Relaxed structures from a DFT study of AlH2(CH2CHCH2) adsorbed on Al/Rh-terminated RhAl(110)

They can include metastable forms and reference structures, such as a clean host or a free molecule. Learned potentials proposed many of the starting structures, and made any amorphous part.

A slab (Al33C3H7Rh32), relaxed in rev-vdW-DF2 with the first 32 atoms held:
75
Lattice="10.3569 0 0 -3.4523 9.7646 0 0 0 25" pbc="T T F"
Rh 0.863 1.221 6
Al 3.452 1.221 6
Rh 6.042 1.221 6
Al 8.631 1.221 6
Al 0 3.662 6
Rh 2.589 3.662 6
Al 5.178 3.662 6
Rh 7.768 3.662 6
Rh -0.863 6.103 6
Al 1.726 6.103 6
Rh 4.315 6.103 6
Al 6.905 6.103 6
Al -1.726 8.544 6
Rh 0.863 8.544 6
Al 3.452 8.544 6
Rh 6.042 8.544 6
Al 0 0 8.114
Rh 2.589 0 8.114
Al 5.178 0 8.114
Rh 7.768 0 8.114
Rh -0.863 2.441 8.114
Al 1.726 2.441 8.114
Rh 4.315 2.441 8.114
Al 6.905 2.441 8.114
Al -1.726 4.882 8.114
Rh 0.863 4.882 8.114
Al 3.452 4.882 8.114
Rh 6.042 4.882 8.114
Rh -2.589 7.324 8.114
Al 0 7.324 8.114
Rh 2.589 7.324 8.114
Al 5.179 7.324 8.114
Rh 0.895 1.198 10.21
Al 3.465 1.239 10.247
Rh 6.036 1.224 10.182
Al 8.629 1.222 10.238
Al 0.001 3.663 10.238
Rh 2.596 3.657 10.182
Rh 7.763 3.665 10.181
Rh -0.899 6.125 10.211
Al 1.731 6.1 10.241
Rh 4.323 6.099 10.183
Al 6.891 6.084 10.246
Al 3.452 8.543 10.238
Rh 6.075 8.52 10.209
Rh 0.83 8.571 10.213
Al 5.179 3.661 10.26
Al -1.727 8.545 10.257
Rh -0.863 2.452 12.236
Rh 0.876 4.861 12.244
Rh 2.614 7.318 12.245
Rh 4.306 9.761 12.237
Rh 4.316 2.432 12.265
Rh 6.05 4.884 12.265
Rh 2.615 0.009 12.427
Al 10.292 0.045 12.394
Al 6.912 2.435 12.438
Al 1.71 2.456 12.421
Al -1.699 4.853 12.432
Al 3.454 4.881 12.448
Al 0.087 7.262 12.364
Al 5.159 7.336 12.427
Rh 7.764 7.296 12.424
Al 1.763 9.75 12.436
H 2.729 0.479 14.004
H 7.415 6.981 14.003
Al -1.648 8.486 14.33
H 9.2 0.929 15.572
H 0.625 1.447 15.698
C -0.121 0.649 15.762
C 7.117 9.152 16.114
H 6.313 8.407 16.157
C -1.859 8.635 16.288
H -1.152 9.377 16.683
H -1.8 7.696 16.848

A slab (Al33C3H7Rh32), relaxed in rev-vdW-DF2 with the first 32 atoms held:
75
Lattice="10.3569 0 0 -3.4523 9.7646 0 0 0 25" pbc="T T F"
Rh 0.863 1.221 6
Al 3.452 1.221 6
Rh 6.042 1.221 6
Al 8.631 1.221 6
Al 0 3.662 6
Rh 2.589 3.662 6
Al 5.178 3.662 6
Rh 7.768 3.662 6
Rh -0.863 6.103 6
Al 1.726 6.103 6
Rh 4.315 6.103 6
Al 6.905 6.103 6
Al -1.726 8.544 6
Rh 0.863 8.544 6
Al 3.452 8.544 6
Rh 6.042 8.544 6
Al 0 0 8.114
Rh 2.589 0 8.114
Al 5.178 0 8.114
Rh 7.768 0 8.114
Rh -0.863 2.441 8.114
Al 1.726 2.441 8.114
Rh 4.315 2.441 8.114
Al 6.905 2.441 8.114
Al -1.726 4.882 8.114
Rh 0.863 4.882 8.114
Al 3.452 4.882 8.114
Rh 6.042 4.882 8.114
Rh -2.589 7.324 8.114
Al 0 7.324 8.114
Rh 2.589 7.324 8.114
Al 5.179 7.324 8.114
Rh 0.87 1.215 10.182
Rh 6.036 1.224 10.181
Al 8.632 1.222 10.238
Al 5.165 3.643 10.246
Al 0.004 3.659 10.241
Rh 2.597 3.658 10.183
Rh 7.732 3.684 10.211
Rh -0.897 6.13 10.213
Al 1.726 6.102 10.238
Rh 4.349 6.079 10.209
Rh 0.858 8.547 10.182
Al 3.45 8.545 10.238
Rh 6.074 8.521 10.21
Al -1.713 8.562 10.248
Al 3.453 1.22 10.26
Al 6.904 6.104 10.257
Rh 7.768 0.01 12.236
Rh -0.85 2.42 12.245
Rh 0.888 4.877 12.245
Rh 2.579 7.32 12.237
Rh 4.324 2.443 12.264
Rh -0.862 9.755 12.265
Al 10.341 0.015 12.421
Al 1.728 2.44 12.448
Al 6.932 2.412 12.432
Al -1.639 4.821 12.365
Al 3.433 4.895 12.427
Rh 6.038 4.855 12.423
Rh -2.564 7.332 12.428
Al 0.037 7.309 12.436
Al 5.114 7.368 12.394
Al 1.734 9.759 12.438
H 5.688 4.538 14.002
H -2.448 7.801 14.005
Al 6.981 6.045 14.33
H 4.005 8.241 15.56
H 5.784 8.767 15.689
C 5.042 7.966 15.753
C 5.381 6.706 16.108
H 4.58 5.958 16.151
C 6.764 6.196 16.287
H 7.465 6.942 16.684
H 6.824 5.258 16.849

A slab (Al33C3H7Rh32), relaxed in rev-vdW-DF2 with the first 32 atoms held:
75
Lattice="10.3569 0 0 -3.4523 9.7646 0 0 0 25" pbc="T T F"
Rh 0.863 1.221 6
Al 3.452 1.221 6
Rh 6.042 1.221 6
Al 8.631 1.221 6
Al 0 3.662 6
Rh 2.589 3.662 6
Al 5.178 3.662 6
Rh 7.768 3.662 6
Rh -0.863 6.103 6
Al 1.726 6.103 6
Rh 4.315 6.103 6
Al 6.905 6.103 6
Al -1.726 8.544 6
Rh 0.863 8.544 6
Al 3.452 8.544 6
Rh 6.042 8.544 6
Al 0 0 8.114
Rh 2.589 0 8.114
Al 5.178 0 8.114
Rh 7.768 0 8.114
Rh -0.863 2.441 8.114
Al 1.726 2.441 8.114
Rh 4.315 2.441 8.114
Al 6.905 2.441 8.114
Al -1.726 4.882 8.114
Rh 0.863 4.882 8.114
Al 3.452 4.882 8.114
Rh 6.042 4.882 8.114
Rh -2.589 7.324 8.114
Al 0 7.324 8.114
Rh 2.589 7.324 8.114
Al 5.179 7.324 8.114
Rh 0.829 1.244 10.209
Al 3.454 1.219 10.238
Rh 6.047 1.217 10.181
Al 8.617 1.202 10.246
Rh 7.8 3.636 10.211
Rh 2.557 3.684 10.21
Al 5.179 3.663 10.238
Rh -0.826 6.08 10.213
Al 1.739 6.121 10.248
Rh 4.308 6.108 10.182
Al 6.9 6.106 10.241
Al -1.727 8.543 10.238
Rh 0.868 8.54 10.182
Rh 6.035 8.55 10.183
Al 0.001 3.661 10.257
Al 3.451 8.544 10.26
Rh 4.325 2.445 12.236
Rh 6.017 4.888 12.244
Rh 7.755 7.345 12.245
Rh -0.863 9.754 12.237
Rh 7.767 0.008 12.264
Rh 2.58 7.321 12.265
Al 5.171 0.005 12.438
Al 1.79 2.395 12.394
Rh 9.469 2.428 12.423
Al 6.868 2.457 12.431
Rh 0.863 4.909 12.428
Al 3.472 4.872 12.421
Al 8.544 4.944 12.365
Al 5.177 7.325 12.448
Al -0.026 7.353 12.436
Al -3.434 9.75 12.427
H 9.275 1.998 14.002
H 1.269 5.171 14.005
Al -0.08 3.713 14.33
H 2.99 1.648 15.561
H 2.886 3.5 15.697
C 2.382 2.531 15.755
H 0.645 1.419 16.144
C 1.08 2.425 16.106
C 0.134 3.555 16.287
H 0.601 4.466 16.686
H -0.77 3.296 16.847

A slab (Al33C3H7Rh32), relaxed in rev-vdW-DF2 with the first 32 atoms held:
75
Lattice="10.3569 0 0 -3.4523 9.7646 0 0 0 25" pbc="T T F"
Rh 0.863 1.221 6
Al 3.452 1.221 6
Rh 6.042 1.221 6
Al 8.631 1.221 6
Al 0 3.662 6
Rh 2.589 3.662 6
Al 5.178 3.662 6
Rh 7.768 3.662 6
Rh -0.863 6.103 6
Al 1.726 6.103 6
Rh 4.315 6.103 6
Al 6.905 6.103 6
Al -1.726 8.544 6
Rh 0.863 8.544 6
Al 3.452 8.544 6
Rh 6.042 8.544 6
Al 0 0 8.114
Rh 2.589 0 8.114
Al 5.178 0 8.114
Rh 7.768 0 8.114
Rh -0.863 2.441 8.114
Al 1.726 2.441 8.114
Rh 4.315 2.441 8.114
Al 6.905 2.441 8.114
Al -1.726 4.882 8.114
Rh 0.863 4.882 8.114
Al 3.452 4.882 8.114
Rh 6.042 4.882 8.114
Rh -2.589 7.324 8.114
Al 0 7.324 8.114
Rh 2.589 7.324 8.114
Al 5.179 7.324 8.114
Rh 0.858 1.224 10.181
Al 3.453 1.221 10.238
Rh 6.048 1.215 10.182
Al -0.013 3.643 10.246
Rh 2.554 3.684 10.211
Al 5.183 3.659 10.241
Rh 7.775 3.658 10.183
Rh -0.83 6.079 10.209
Rh 4.282 6.13 10.213
Al 6.905 6.102 10.238
Al -1.728 8.545 10.238
Rh 0.895 8.521 10.209
Rh 6.036 8.547 10.182
Al 3.465 8.562 10.247
Al 8.631 1.22 10.26
Al 1.725 6.104 10.257
Rh 2.59 0.01 12.236
Rh 4.329 2.42 12.244
Rh 6.066 4.877 12.245
Rh 7.758 7.32 12.237
Rh -0.854 2.443 12.264
Rh 4.316 9.755 12.265
Al 5.162 0.014 12.42
Al 1.753 2.411 12.431
Al 6.907 2.44 12.448
Al 3.54 4.821 12.364
Rh 0.861 4.854 12.423
Al 8.612 4.895 12.427
Rh 2.614 7.332 12.427
Al 5.215 7.309 12.436
Al -0.064 7.368 12.395
Al -3.445 9.759 12.438
H 0.511 4.541 14.003
H 2.722 7.807 14.003
Al 1.807 6.043 14.33
H -1.178 8.202 15.573
H 0.596 8.746 15.69
C -0.138 7.938 15.76
C 0.216 6.682 16.118
H -0.577 5.926 16.168
C 1.605 6.186 16.289
H 2.302 6.939 16.68
H 1.679 5.249 16.85

A slab (Al33C3H7Rh32), relaxed in rev-vdW-DF2 with the first 32 atoms held:
75
Lattice="10.3569 0 0 -3.4523 9.7646 0 0 0 25" pbc="T T F"
Rh 0.863 1.221 6
Al 3.452 1.221 6
Rh 6.042 1.221 6
Al 8.631 1.221 6
Al 0 3.662 6
Rh 2.589 3.662 6
Al 5.178 3.662 6
Rh 7.768 3.662 6
Rh -0.863 6.103 6
Al 1.726 6.103 6
Rh 4.315 6.103 6
Al 6.905 6.103 6
Al -1.726 8.544 6
Rh 0.863 8.544 6
Al 3.452 8.544 6
Rh 6.042 8.544 6
Al 0 0 8.114
Rh 2.589 0 8.114
Al 5.178 0 8.114
Rh 7.768 0 8.114
Rh -0.863 2.441 8.114
Al 1.726 2.441 8.114
Rh 4.315 2.441 8.114
Al 6.905 2.441 8.114
Al -1.726 4.882 8.114
Rh 0.863 4.882 8.114
Al 3.452 4.882 8.114
Rh 6.042 4.882 8.114
Rh -2.589 7.324 8.114
Al 0 7.324 8.114
Rh 2.589 7.324 8.114
Al 5.179 7.324 8.114
Rh 0.831 1.243 10.21
Al 3.453 1.222 10.237
Rh 6.075 1.194 10.211
Rh 7.804 3.639 10.213
Al 0.013 3.68 10.247
Rh 2.582 3.667 10.182
Al 5.174 3.665 10.241
Rh -0.858 6.099 10.181
Rh 4.309 6.108 10.183
Al 6.904 6.102 10.238
Al -1.724 8.542 10.238
Rh 0.868 8.54 10.181
Al 3.439 8.525 10.246
Rh 6.008 8.567 10.209
Al 8.632 1.22 10.257
Al 1.725 6.103 10.26
Rh 2.599 0.004 12.235
Rh 4.291 2.447 12.245
Rh 6.029 4.904 12.245
Rh 7.768 7.314 12.237
Rh 0.854 4.88 12.265
Rh 2.588 7.332 12.264
Al 5.142 0.015 12.432
Al 1.746 2.431 12.421
Rh -0.862 2.468 12.428
Al 6.818 2.502 12.365
Al 3.451 4.884 12.448
Al 8.605 4.912 12.436
Al -0.008 7.329 12.438
Al 5.197 7.309 12.426
Al -3.388 9.719 12.393
Rh 4.29 9.753 12.423
H -0.468 2.737 14.007
H 4.124 9.307 14.001
Al 8.552 1.272 14.33
H -2.161 9.001 15.553
H 1.167 1.087 15.7
C 0.674 0.112 15.752
H 5.853 8.743 16.132
C 6.277 9.754 16.101
C 8.772 1.109 16.286
H 9.229 2.023 16.687
H 7.871 0.837 16.846
